Relaxed point defects in Pb5ZrTi4O15 (Cmm2)

Each is one defect in a periodic cell, named by the atoms that it adds and removes. Nearby atoms may have rearranged, and its site needn't be the most stable one. Unless it was free, the lattice is the bulk crystal's, which may come from another functional.

One O vacancy (O59Pb20Ti16Zr4), loosely relaxed in r2SCAN:
99
Lattice="-5.5264 0 -8.7613 5.5264 0 -8.7613 -2.7632 -13.8224 0" pbc="T T T"
O -1.386 -9.616 -16.002
O -1.395 -6.886 -15.956
Ti -2.761 -10.983 -15.558
Ti 0.097 -2.765 -15.583
O -2.755 -10.967 -13.794
O -0.01 -8.291 -13.812
O -2.727 -5.491 -13.824
O -0.037 -2.901 -13.824
Pb -2.757 -13.809 -13.151
Pb 0.002 -10.992 -13.168
Pb -2.769 -8.291 -13.173
Pb -0.016 -5.523 -13.212
Pb -2.737 -2.856 -13.204
O -4.08 -12.362 -11.604
O -1.424 -12.362 -11.59
O -4.157 -9.633 -11.607
O -1.378 -9.633 -11.622
O 1.368 -9.641 -11.612
O -4.142 -6.913 -11.603
O -1.385 -6.909 -11.605
O 1.383 -6.922 -11.598
O -4.13 -4.177 -11.612
O -1.388 -4.189 -11.626
O 1.387 -4.196 -11.611
O -1.325 -1.465 -11.604
O 1.322 -1.454 -11.606
Ti -2.76 -10.988 -11.183
Ti -5.532 -8.26 -11.187
Ti -0.006 -8.263 -11.199
Ti -2.767 -5.554 -11.194
Ti 2.744 -5.568 -11.186
Ti 0.006 -2.836 -11.183
Zr -2.752 -0.002 -11.215
Zr 2.769 -0.013 -11.192
O -2.759 -10.969 -9.42
O 2.763 -10.98 -9.427
O -5.54 -8.295 -9.423
O -0.01 -8.283 -9.435
O 2.719 -5.589 -9.417
O -2.726 -5.525 -9.431
O -0.05 -2.861 -9.421
O -5.474 -2.803 -9.406
O -5.514 -13.817 -9.235
O 0.018 -13.777 -9.217
Pb -5.514 -10.971 -8.804
Pb -0.007 -11.013 -8.802
Pb -2.799 -8.265 -8.813
Pb 2.749 -8.329 -8.832
Pb -0.048 -5.541 -8.836
Pb -2.705 -2.832 -8.825
Pb 0.03 -0.025 -8.779
Pb -5.646 -5.438 -8.724
Pb 2.937 -2.993 -8.685
O -4.073 -12.35 -7.228
O -1.423 -12.363 -7.207
O 1.458 -12.374 -7.209
O -6.94 -12.34 -7.216
O -4.158 -9.627 -7.232
O -1.386 -9.639 -7.241
O 1.362 -9.649 -7.232
O -4.161 -6.891 -7.209
O -1.398 -6.918 -7.223
O 1.35 -6.949 -7.228
O -4.142 -4.172 -7.21
O -1.396 -4.187 -7.245
O 1.387 -4.213 -7.201
O -1.316 -1.453 -7.219
O 1.341 -1.473 -7.196
O 4.211 -1.483 -7.194
O -4.172 -1.413 -7.213
Zr -5.493 -13.794 -6.822
Ti -2.758 -10.986 -6.802
Ti -5.531 -8.259 -6.813
Ti -0.031 -8.295 -6.813
Ti -2.765 -5.56 -6.811
Ti 2.67 -5.64 -6.824
Ti 0.009 -2.834 -6.807
Zr 2.774 -0.013 -6.83
O -2.76 -10.97 -5.036
O -0.025 -8.3 -5.049
O -2.747 -5.53 -5.046
O -0.017 -2.858 -5.042
O 0.012 -13.815 -4.851
O -5.509 -13.813 -4.846
Pb 0.002 -10.989 -4.411
Pb -2.772 -8.282 -4.425
Pb -0.018 -5.529 -4.399
Pb -2.735 -2.844 -4.387
Pb 0.008 -0.007 -4.399
O -4.084 -12.373 -2.834
O -1.427 -12.359 -2.839
O -1.379 -9.631 -2.849
O -1.389 -6.911 -2.838
O -1.387 -4.19 -2.822
O -1.322 -1.463 -2.836
O 1.326 -1.445 -2.835
Ti -2.764 -10.992 -2.437
Ti 0.021 -2.822 -2.414
Pb -2.748 -13.76 -0.031

One O vacancy (O59Pb20Ti16Zr4, charge +1, atomic moments summing to 0.6 μB), loosely relaxed in r2SCAN:
99
Lattice="-5.5264 0 -8.7613 5.5264 0 -8.7613 -2.7632 -13.8224 0" pbc="T T T"
O -1.391 -9.589 -15.995
O -1.351 -6.834 -15.975
Ti 0.099 -2.739 -15.636
Ti -2.756 -10.976 -15.549
O -2.717 -5.477 -13.856
O -0.044 -2.929 -13.874
O -2.749 -10.968 -13.788
O 0.004 -8.274 -13.808
Pb -2.748 -13.798 -13.154
Pb 0.011 -10.973 -13.166
Pb -2.752 -8.282 -13.174
Pb 0.006 -5.513 -13.216
Pb -2.732 -2.858 -13.212
O -4.077 -12.366 -11.603
O -1.424 -12.362 -11.596
O -4.148 -9.628 -11.603
O -1.37 -9.629 -11.621
O 1.378 -9.637 -11.602
O -4.139 -6.902 -11.607
O -1.378 -6.908 -11.595
O 1.394 -6.913 -11.563
O -4.137 -4.181 -11.583
O -1.383 -4.189 -11.615
O 1.401 -4.188 -11.591
O -1.324 -1.47 -11.598
O 1.328 -1.461 -11.605
Ti -2.754 -10.984 -11.19
Ti -5.525 -8.261 -11.199
Ti 0.002 -8.26 -11.19
Ti -2.757 -5.553 -11.2
Ti 0.007 -2.832 -11.191
Zr -2.749 -0.006 -11.215
Zr 2.778 -0.002 -11.216
Ti 2.757 -5.559 -11.142
O -2.746 -10.976 -9.422
O 2.78 -11.006 -9.422
O -0.005 -8.292 -9.424
O -5.525 -8.25 -9.428
O -2.745 -5.531 -9.429
O 2.765 -5.549 -9.37
O -0.008 -2.855 -9.42
O -5.528 -2.854 -9.344
O -5.55 -13.795 -9.229
O 2.756 -0.028 -9.229
Pb -2.722 -13.782 -8.785
Pb -5.498 -10.959 -8.795
Pb -0.014 -10.998 -8.795
Pb -2.771 -8.293 -8.812
Pb 2.759 -8.337 -8.833
Pb -5.515 -5.563 -8.831
Pb -0.052 -5.562 -8.843
Pb -2.684 -2.836 -8.83
Pb 2.742 -2.801 -8.838
O -1.371 -4.199 -7.266
O -4.061 -12.354 -7.213
O -1.406 -12.356 -7.203
O 1.483 -12.409 -7.2
O -6.919 -12.315 -7.224
O 1.359 -9.66 -7.231
O -4.153 -9.629 -7.218
O -1.38 -9.642 -7.233
O -4.14 -6.899 -7.24
O -1.382 -6.921 -7.226
O 1.361 -6.95 -7.215
O -4.149 -4.184 -7.246
O 1.46 -4.157 -7.234
O 4.093 -1.625 -7.185
O -1.358 -1.476 -7.226
O -4.226 -1.366 -7.189
O 1.294 -1.434 -7.249
Ti 2.662 -5.648 -6.856
Zr -5.484 -13.79 -6.809
Ti -2.751 -10.987 -6.777
Ti -5.525 -8.252 -6.809
Ti -0.037 -8.298 -6.798
Ti -2.762 -5.555 -6.824
Ti 0.01 -2.827 -6.824
Zr 2.787 -0.024 -6.833
O -2.753 -5.521 -5.061
O -0.007 -2.845 -5.063
O -2.75 -10.965 -5.014
O -0.025 -8.3 -5.036
O 2.755 -0.02 -4.852
O -5.508 -13.815 -4.834
Pb 0.001 -10.988 -4.406
Pb -2.766 -8.265 -4.411
Pb -0.016 -5.517 -4.399
Pb -2.721 -2.853 -4.395
Pb 0.033 -0.039 -4.389
O -4.075 -12.372 -2.822
O -1.421 -12.362 -2.837
O -1.37 -9.627 -2.836
O -1.38 -6.897 -2.822
O -1.382 -4.19 -2.818
O -1.33 -1.484 -2.812
O 1.315 -1.451 -2.789
Ti -2.755 -10.992 -2.44
Ti 0.015 -2.832 -2.356
Pb -2.693 -13.671 -0.077
